Relaxed surfaces of BiOF (P4/nmm)

Miller indices refer to the conventional cell with roughly a = 3.7 Å, c = 6.2 Å. A slab's termination, or an adsorbate's site, needn't be the most stable one. Unless it was free, the lattice is the bulk crystal's, which may come from another functional.

A (001) slab (6 Bi, 6 F and 6 O atoms), relaxed in r2SCAN:
18
Lattice="3.7405 0 0 0 3.7405 0 0 0 31.2078" pbc="T T F"
F 2.952 2.952 7.256
Bi 0.802 0.813 8.075
O 2.77 0.909 9.375
O 0.902 2.778 9.376
Bi 2.722 2.734 10.668
F 1.009 1.007 11.541
F 2.831 2.849 13.449
Bi 0.893 0.889 14.316
O 2.781 0.914 15.608
O 0.912 2.783 15.608
Bi 2.754 2.758 16.9
F 0.972 0.976 17.767
F 2.687 2.835 19.678
Bi 1.022 0.899 20.549
O 2.827 0.92 21.838
O 0.962 2.791 21.847
Bi 2.944 2.731 23.142
F 0.725 1.019 23.96
